Relaxed structures: Mg(OH)2 on In2Se3-oct

In the stack, the two sheets are strained by up to about 3% to share a cell.

The stack (H14In8Mg7O14Se12), relaxed in r2SCAN+rVV10:
55
Lattice="8.1594 0 0 -4.0797 7.0662 0 0 0 27.327" pbc="T T F"
Se 4.076 -0.001 7.019
Se 8.156 -0.001 7.019
Se 2.037 3.532 7.019
Se 6.116 3.532 7.019
In -0.003 2.355 8.227
In 4.076 2.355 8.227
In -2.044 5.888 8.227
In 2.036 5.888 8.227
Se -0.003 2.355 10.754
Se 4.077 2.355 10.755
Se -2.043 5.888 10.754
Se 2.037 5.888 10.754
In 2.036 1.176 12.423
In 6.118 1.178 12.424
In -0.003 4.71 12.426
In 4.076 4.711 12.425
Se 4.077 0.001 13.731
Se 8.157 -0.001 13.739
Se 2.037 3.532 13.736
Se 6.116 3.532 13.737
H 6.722 0.504 16.332
H 1.471 1.516 16.331
H 4.388 2.525 16.331
H -0.863 3.534 16.333
H 2.055 4.539 16.334
H -3.19 5.555 16.331
H -0.274 6.566 16.336
O 6.721 0.508 17.292
O 1.478 1.516 17.291
O 4.391 2.525 17.291
O -0.85 3.534 17.294
O 2.061 4.548 17.295
O -3.184 5.553 17.292
O -0.273 6.561 17.297
Mg 0.321 0.172 18.328
Mg 3.236 1.18 18.327
Mg 6.15 2.192 18.328
Mg 0.905 3.202 18.328
Mg 3.818 4.21 18.328
Mg -1.426 5.219 18.328
Mg 1.486 6.229 18.329
O 4.974 0.844 19.376
O -0.271 1.853 19.376
O 2.643 2.862 19.376
O 5.556 3.872 19.376
O 0.311 4.881 19.377
O 3.226 5.891 19.376
O -2.021 6.9 19.376
H 4.969 0.843 20.335
H -0.276 1.852 20.335
H 2.638 2.861 20.335
H 5.552 3.871 20.335
H 0.307 4.88 20.336
H 3.221 5.89 20.335
H -2.025 6.899 20.335
